Relaxed surfaces of Ti8N12W3 (C2/m)

Miller indices refer to the conventional cell with roughly a = 5.1 Å, b = 8.9 Å, c = 20.0 Å, beta = 94.9°. A slab's termination, or an adsorbate's site, needn't be the most stable one. Unless it was free, the lattice is the bulk crystal's, which may come from another functional.

A (001) slab with N12Ti3W6 beyond the crystal's formula (36 N, 19 Ti and 12 W atoms), relaxed in r2SCAN:
67
Lattice="5.0889 0 0 -2.5427 4.4081 0 0 0 45.4137" pbc="T T F"
Ti 2.545 4.407 7.92
N 0.832 1.44 8.784
N 3.377 2.965 8.784
N 0.881 4.407 8.784
W 4.211 1.52 10.084
W 1.667 2.886 10.084
W -0.788 4.407 10.084
N 0.807 1.398 11.299
N 3.352 3.009 11.299
N 0.931 4.407 11.299
Ti 2.546 4.407 12.567
N 4.272 1.415 13.896
N 1.728 2.992 13.896
N -0.909 4.408 13.896
W 3.375 0 15.112
W 0.857 1.484 15.112
W -1.686 2.923 15.112
N 1.686 0 16.445
N -0.843 1.461 16.445
N 1.702 2.947 16.445
Ti 2.545 1.47 17.82
Ti 0.002 2.939 17.82
Ti 2.546 4.408 17.817
N 0.849 1.47 18.978
N 3.394 2.938 18.978
N 0.849 4.408 18.978
Ti 1.696 0 20.211
Ti -0.848 1.469 20.211
Ti 1.697 2.939 20.213
N 0 0 21.472
N 2.545 1.469 21.471
N 0.001 2.938 21.471
Ti 3.391 0 22.707
Ti 0.848 1.469 22.707
Ti -1.694 2.938 22.707
N 4.241 1.469 23.943
N 1.697 2.938 23.942
N -0.847 4.408 23.943
Ti 2.544 1.469 25.203
Ti 0.001 2.938 25.203
Ti 2.546 4.407 25.201
N 3.392 0 26.436
N 0.848 1.468 26.436
N -1.695 2.938 26.436
Ti 4.241 1.468 27.593
Ti 1.697 2.938 27.597
Ti -0.847 4.407 27.593
N 2.54 1.477 28.969
N 0.011 2.938 28.969
N 2.541 4.399 28.969
W 3.383 0.015 30.302
W 0.839 1.453 30.302
W -1.678 2.938 30.302
N 2.514 1.522 31.518
N 0.063 2.938 31.518
N 2.515 4.354 31.518
Ti 1.697 2.938 32.846
N 0.89 1.54 34.115
N 3.312 2.939 34.115
N 0.891 4.337 34.115
W 0.03 0.051 35.33
W 2.575 1.418 35.33
W -0.058 2.939 35.33
N 0.865 1.497 36.63
N 3.362 2.939 36.63
N 0.866 4.381 36.63
Ti 1.698 2.939 37.494

A (001) slab with N18Ti7W6 beyond the crystal's formula (42 N, 23 Ti and 12 W atoms), relaxed in r2SCAN:
77
Lattice="5.0889 0 0 -2.5427 4.4081 0 0 0 47.7293" pbc="T T F"
N 1.704 0.011 7.608
N -0.842 1.482 7.608
N 1.703 2.949 7.608
Ti 0.006 0.011 8.394
Ti 2.551 1.48 8.393
Ti 0.007 2.949 8.393
N 3.414 0.011 9.957
N 0.848 1.468 9.957
N -1.696 2.963 9.957
W 1.732 0.01 11.243
W -0.856 1.506 11.243
W 1.689 2.924 11.243
N 3.462 0.01 12.466
N 0.823 1.425 12.467
N -1.721 3.004 12.466
Ti 0.006 0.011 13.651
N 1.636 0.004 15.076
N -0.814 1.419 15.076
N 1.732 2.998 15.075
W 3.377 0.003 16.275
W 0.86 1.488 16.275
W -1.685 2.927 16.275
N 1.689 0.003 17.614
N -0.841 1.464 17.614
N 1.704 2.949 17.614
Ti 0.001 0.002 18.97
Ti 2.546 1.472 18.975
Ti 0.003 2.941 18.975
N 3.393 0.001 20.135
N 0.85 1.472 20.135
N -1.694 2.94 20.135
Ti 1.696 0.001 21.371
Ti -0.846 1.47 21.371
Ti 1.698 2.94 21.373
N 0 0 22.631
N 2.545 1.469 22.629
N 0.001 2.939 22.629
Ti 3.391 0 23.865
Ti 0.848 1.469 23.865
Ti -1.695 2.938 23.865
N 4.24 1.468 25.1
N 1.697 2.937 25.098
N -0.847 4.407 25.1
Ti 2.543 1.468 26.359
Ti 0.001 2.937 26.359
Ti 2.545 4.405 26.357
N 0.847 1.466 27.594
N 3.392 2.936 27.594
N 0.848 4.406 27.594
Ti 4.24 1.466 28.754
Ti 1.696 2.936 28.759
Ti -0.849 4.405 28.754
N 2.538 1.473 30.115
N 0.008 2.935 30.115
N 2.539 4.396 30.116
W 3.382 0.011 31.454
W 0.837 1.45 31.454
W -1.68 2.935 31.454
N 2.511 1.519 32.653
N 0.061 2.934 32.653
N 2.511 4.348 32.654
Ti 1.691 2.927 34.078
N 0.874 1.513 35.263
N 3.324 2.927 35.263
N 0.875 4.342 35.263
W 0.008 0.014 36.486
W 2.553 1.432 36.486
W -0.035 2.927 36.486
N 0.849 1.47 37.772
N 3.372 2.927 37.772
N 0.85 4.383 37.772
Ti 4.234 1.458 39.336
Ti 1.691 2.927 39.335
Ti -0.853 4.396 39.336
N 2.538 1.456 40.122
N -0.007 2.926 40.122
N 2.54 4.397 40.122

A (001) slab (48 N, 32 Ti and 12 W atoms), relaxed in r2SCAN:
92
Lattice="5.0889 0 0 -0.0035 8.8162 0 0 0 34.9608" pbc="T T F"
Ti 0.027 0.001 7.719
N 1.664 0.001 8.641
N 4.274 1.423 8.607
N 4.272 7.395 8.607
N 1.7 2.924 8.724
N 4.249 4.409 8.717
N 1.699 5.894 8.724
W 3.387 2.963 9.82
W 3.386 5.854 9.82
W 3.361 0.001 9.908
W 0.869 1.51 9.925
W 0.866 4.409 9.862
W 0.867 7.307 9.925
N 1.671 0 11.233
N 4.226 1.479 11.195
N 1.726 2.961 11.239
N 4.25 4.408 11.223
N 1.725 5.856 11.239
N 4.224 7.338 11.195
Ti 5.081 0.001 12.591
Ti 2.555 1.472 12.595
Ti 5.079 2.94 12.591
Ti 2.543 4.409 12.599
Ti 5.078 5.877 12.591
Ti 2.554 7.344 12.595
N 0.845 1.47 13.75
N 0.844 7.347 13.749
N 3.395 0 13.757
N 3.393 2.939 13.758
N 0.845 4.409 13.752
N 3.392 5.879 13.758
Ti 1.698 0.001 14.976
Ti 4.236 1.469 14.992
Ti 1.698 2.939 14.987
Ti 4.238 4.409 14.986
Ti 1.698 5.878 14.989
Ti 4.233 7.348 14.991
N 0.001 0.001 16.245
N 2.543 1.469 16.245
N -0.001 2.939 16.243
N 2.543 4.408 16.247
N -0.001 5.878 16.242
N 2.54 7.348 16.247
Ti 3.389 0.001 17.48
Ti 0.851 1.47 17.479
Ti 3.391 2.939 17.48
Ti 0.842 4.409 17.482
Ti 3.393 5.877 17.481
Ti 0.845 7.347 17.48
N 1.695 0 18.719
N 4.239 1.47 18.714
N 1.694 2.94 18.718
N 4.24 4.409 18.716
N 1.693 5.878 18.716
N 4.238 7.347 18.714
Ti 5.085 0.001 19.972
Ti 2.544 1.47 19.975
Ti 5.084 2.939 19.974
Ti 2.547 4.409 19.969
Ti 5.084 5.878 19.985
Ti 2.546 7.347 19.97
N 3.39 0 21.203
N 0.849 1.47 21.209
N 3.389 2.94 21.203
N 0.848 4.408 21.211
N 3.388 5.878 21.204
N 0.846 7.348 21.212
Ti 1.704 0.001 22.37
Ti 4.239 1.469 22.362
Ti 1.703 2.939 22.37
Ti 4.227 4.406 22.366
Ti 1.701 5.877 22.37
Ti 4.225 7.351 22.366
N 5.057 0.023 23.722
N 2.532 1.47 23.738
N 5.056 2.917 23.722
N 0.022 5.878 23.728
N 2.556 4.399 23.766
N 2.555 7.357 23.766
W 0.824 4.368 25.036
W 0.823 7.388 25.036
W 3.397 0.024 25.141
W 0.827 1.47 25.099
W 3.396 2.915 25.141
W 3.421 5.878 25.053
N 2.533 1.47 26.244
N 5.082 2.954 26.236
N 5.08 8.801 26.237
N 0.029 5.878 26.319
N 2.508 4.456 26.354
N 2.507 7.3 26.354
Ti 1.666 5.878 27.241

A (001) slab with N12Ti7W3 beyond the crystal's formula (48 N, 31 Ti and 12 W atoms), relaxed in r2SCAN:
91
Lattice="5.0889 0 0 -2.5427 4.4081 0 0 0 52.5886" pbc="T T F"
N 2.545 1.469 7.489
N 0.001 2.938 7.489
N 2.546 4.407 7.489
W 4.241 1.469 8.575
W 1.697 2.938 8.575
W -0.847 4.408 8.575
N 0 0 9.977
N 2.545 1.469 9.977
N 0.001 2.939 9.977
Ti 0.848 1.469 11.277
Ti 3.393 2.939 11.277
Ti 0.85 4.408 11.277
N 4.241 1.469 12.461
N 1.697 2.938 12.461
N -0.847 4.408 12.461
Ti 2.545 1.469 13.696
Ti 0.001 2.938 13.696
Ti 2.546 4.408 13.697
N 0.848 1.469 14.952
N 3.393 2.938 14.952
N 0.85 4.407 14.952
Ti 4.241 1.469 16.18
Ti 1.697 2.937 16.18
Ti -0.846 4.407 16.18
N 2.545 1.469 17.42
N 0.001 2.938 17.42
N 2.546 4.407 17.419
Ti 0.848 1.468 18.68
Ti 3.393 2.938 18.68
Ti 0.85 4.407 18.68
N 4.241 1.469 19.911
N 1.697 2.938 19.911
N -0.846 4.407 19.911
Ti 2.545 1.468 21.065
Ti 0.001 2.938 21.065
Ti 2.546 4.407 21.069
N 0.843 1.46 22.448
N 3.388 2.947 22.448
N 0.86 4.407 22.448
W 4.232 1.484 23.778
W 1.688 2.923 23.779
W -0.829 4.407 23.778
N 3.455 0 24.997
N 0.817 1.415 24.997
N -1.727 2.993 24.997
Ti 0 0 26.294
N 1.634 0 27.591
N -0.816 1.415 27.591
N 1.729 2.994 27.591
W 3.375 0.001 28.81
W 0.858 1.485 28.81
W -1.686 2.924 28.81
N 1.686 0.001 30.14
N -0.842 1.461 30.14
N 1.703 2.948 30.14
Ti 0.001 0.001 31.52
Ti 2.546 1.47 31.523
Ti 0.002 2.94 31.523
N 3.393 0.001 32.677
N 0.849 1.471 32.677
N -1.694 2.939 32.677
Ti 1.696 0.001 33.909
Ti -0.847 1.47 33.909
Ti 1.698 2.94 33.909
N 0 0.001 35.17
N 2.545 1.47 35.168
N 0.002 2.94 35.168
Ti 3.393 0.001 36.409
Ti 0.849 1.471 36.409
Ti -1.694 2.939 36.409
N 1.697 0.001 37.637
N -0.847 1.47 37.637
N 1.698 2.94 37.637
Ti 0 0.001 38.891
Ti 2.545 1.47 38.893
Ti 0.002 2.939 38.893
N 3.393 0 40.127
N 0.849 1.47 40.127
N -1.695 2.94 40.127
Ti 1.696 0 41.311
Ti -0.847 1.47 41.311
Ti 1.698 2.939 41.312
N 0 0 42.612
N 2.545 1.47 42.611
N 0.001 2.939 42.611
W 3.393 0 44.014
W 0.849 1.47 44.014
W -1.695 2.939 44.014
N 0 0.001 45.099
N 2.545 1.47 45.099
N 0.002 2.939 45.099

A (001) slab with N10Ti8W3 beyond the crystal's formula (94 N, 64 Ti and 24 W atoms), relaxed in r2SCAN:
182
Lattice="5.0889 0 0 -0.0035 8.8162 0 0 0 55.1817" pbc="T T F"
Ti 0.003 0.002 7.725
N 1.651 0.002 8.64
N 4.25 1.46 8.62
N 4.247 7.36 8.62
N 1.701 2.96 8.731
N 1.7 5.859 8.731
W 3.376 2.927 9.846
W 3.374 5.892 9.847
W 3.355 0.002 9.905
W 0.855 1.518 9.922
W 0.908 4.409 9.857
W 0.853 7.301 9.922
N 1.663 0.001 11.22
N 4.231 1.466 11.205
N 1.719 2.961 11.247
N 4.253 4.409 11.15
N 1.718 5.858 11.247
N 4.228 7.353 11.205
Ti 5.087 0.002 12.609
Ti 2.555 1.467 12.606
Ti 5.079 2.945 12.586
Ti 2.56 4.41 12.589
Ti 5.078 5.874 12.587
Ti 2.552 7.352 12.606
N 0.849 4.41 13.746
N 3.396 0.002 13.766
N 0.847 1.475 13.753
N 3.396 2.941 13.757
N 3.395 5.878 13.757
N 0.845 7.345 13.753
Ti 1.699 0.001 14.986
Ti 4.237 1.473 14.989
Ti 1.702 2.94 14.982
Ti 4.238 4.41 14.991
Ti 1.701 5.88 14.984
Ti 4.234 7.347 14.987
N 0.001 0.001 16.247
N 2.544 1.471 16.247
N 0.002 2.94 16.242
N 2.545 4.41 16.245
N 0.001 5.879 16.242
N 2.542 7.348 16.247
Ti 3.391 0.001 17.481
Ti 0.849 1.474 17.481
Ti 3.392 2.941 17.481
Ti 0.848 4.409 17.479
Ti 3.392 5.879 17.481
Ti 0.846 7.346 17.481
N 1.696 0.002 18.717
N 4.241 1.471 18.715
N 1.696 2.94 18.718
N 4.24 4.41 18.716
N 1.695 5.879 18.716
N 4.238 7.348 18.716
Ti 0 0.002 19.975
Ti 2.546 1.471 19.975
Ti -0.001 2.94 19.977
Ti 2.543 4.41 19.974
Ti -0.002 5.879 19.977
Ti 2.543 7.348 19.975
N 3.393 0.001 21.208
N 0.849 1.471 21.208
N 3.392 2.941 21.208
N 0.847 4.409 21.208
N 3.391 5.879 21.208
N 0.846 7.349 21.208
Ti 1.696 0.002 22.362
Ti 4.239 1.47 22.366
Ti 1.696 2.94 22.362
Ti 4.239 4.41 22.362
Ti 1.695 5.879 22.365
Ti 4.237 7.349 22.362
N 5.083 0.01 23.745
N 2.554 1.471 23.746
N 5.082 2.931 23.745
N 2.538 4.419 23.746
N 0.008 5.879 23.745
N 2.536 7.339 23.746
W 0.865 1.471 25.075
W 3.382 2.956 25.076
W 0.837 4.394 25.075
W 3.408 5.879 25.076
W 0.836 7.364 25.075
W 3.38 8.802 25.076
N 5.057 0.056 26.294
N 2.606 1.471 26.294
N 5.056 2.886 26.294
N 2.511 4.464 26.294
N 0.06 5.879 26.294
N 2.51 7.294 26.294
Ti 4.239 1.47 27.591
Ti 1.693 5.878 27.591
N 3.423 0.055 28.887
N 0.784 1.47 28.888
N 3.422 2.885 28.887
N 0.877 4.463 28.888
N 3.327 5.878 28.887
N 0.876 7.293 28.887
W 2.525 1.47 30.106
W 0.007 2.955 30.107
W 2.551 4.393 30.106
W 5.068 5.878 30.106
W 2.55 7.363 30.106
W 0.005 8.801 30.106
N 3.397 0.009 31.436
N 0.836 1.47 31.437
N 3.395 2.93 31.436
N 0.851 4.418 31.437
N 3.379 5.878 31.436
N 0.849 7.338 31.436
Ti 1.696 0 32.819
Ti 4.238 1.47 32.816
Ti 1.693 2.939 32.819
Ti 4.237 4.409 32.82
Ti 1.693 5.878 32.816
Ti 4.237 7.347 32.82
N 5.087 0 33.974
N 2.542 1.47 33.974
N 5.085 2.94 33.973
N 2.541 4.408 33.974
N 5.084 5.878 33.974
N 2.54 7.348 33.974
Ti 3.39 0.001 35.206
Ti 0.846 1.47 35.205
Ti 3.39 2.939 35.207
Ti 0.846 4.409 35.204
Ti 3.387 5.878 35.206
Ti 0.844 7.347 35.206
N 1.695 0 36.466
N 4.238 1.47 36.466
N 1.693 2.939 36.466
N 4.237 4.408 36.464
N 1.692 5.878 36.467
N 4.237 7.347 36.464
Ti 5.087 0.003 37.7
Ti 2.541 1.47 37.701
Ti 5.084 2.94 37.702
Ti 2.541 4.408 37.701
Ti 5.084 5.875 37.7
Ti 2.542 7.348 37.701
N 3.391 0.001 38.935
N 0.843 1.47 38.94
N 3.388 2.939 38.937
N 0.842 4.409 38.94
N 3.389 5.878 38.935
N 0.843 7.347 38.935
Ti 1.698 0.002 40.194
Ti 4.232 1.469 40.198
Ti 1.695 2.939 40.191
Ti 4.231 4.409 40.2
Ti 1.696 5.876 40.193
Ti 4.234 7.347 40.195
N 5.088 0.004 41.429
N 2.538 1.471 41.425
N 5.084 2.939 41.436
N 2.537 4.408 41.425
N -0.003 5.874 41.429
N 2.537 7.347 41.415
Ti 0.855 1.475 42.595
Ti 3.373 2.939 42.593
Ti 0.854 4.404 42.595
Ti 3.378 5.882 42.576
Ti 0.846 7.347 42.572
Ti 3.377 8.814 42.576
N 4.215 1.491 43.935
N 4.214 4.388 43.935
N 1.68 2.939 44.032
N 1.702 5.883 43.977
N 4.27 7.348 43.962
N 1.701 8.812 43.976
W 5.08 0.048 45.259
W 2.559 1.457 45.335
W 5.025 2.939 45.324
W 2.557 4.422 45.335
W 5.078 5.831 45.259
W 2.578 7.347 45.277
N 4.233 1.49 46.45
N 4.232 4.389 46.45
N 4.282 7.347 46.541
N 1.683 5.889 46.562
N 1.682 8.805 46.562
Ti 0.841 7.347 47.456

A (001) slab with Ti beyond the crystal's formula (24 N, 17 Ti and 6 W atoms), relaxed in r2SCAN:
47
Lattice="5.0889 0 0 -2.5427 4.4081 0 0 0 34.9608" pbc="T T F"
Ti 0 0.001 7.643
N 1.664 0.001 8.599
N -0.831 1.442 8.599
N 1.714 2.968 8.599
W 3.366 0.001 9.873
W 0.863 1.493 9.873
W -1.681 2.916 9.873
N 1.677 0.001 11.185
N -0.837 1.453 11.185
N 1.708 2.957 11.186
Ti 0.001 0.002 12.59
Ti 2.546 1.469 12.605
Ti 0 2.94 12.605
N 3.393 0 13.757
N 0.849 1.469 13.757
N -1.695 2.939 13.757
Ti 1.695 0 14.984
Ti -0.847 1.468 14.984
Ti 1.698 2.94 14.981
N 2.545 1.469 16.241
N 0.001 2.938 16.241
N 2.546 4.407 16.242
Ti 0.848 1.469 17.48
Ti 3.393 2.938 17.48
Ti 0.85 4.408 17.48
N 4.241 1.468 18.719
N 1.697 2.938 18.718
N -0.847 4.407 18.719
Ti 2.544 1.469 19.977
Ti 0.002 2.938 19.977
Ti 2.545 4.406 19.98
N 0.848 1.468 21.204
N 3.392 2.937 21.204
N 0.849 4.406 21.204
Ti 4.239 1.469 22.356
Ti 1.696 2.935 22.371
Ti -0.846 4.406 22.356
N 2.534 1.485 23.775
N 0.02 2.937 23.775
N 2.535 4.389 23.775
W 3.378 0.021 25.088
W 0.834 1.444 25.088
W -1.67 2.937 25.088
N 2.528 1.496 26.362
N 0.033 2.937 26.362
N 2.529 4.378 26.362
Ti 1.696 2.937 27.318
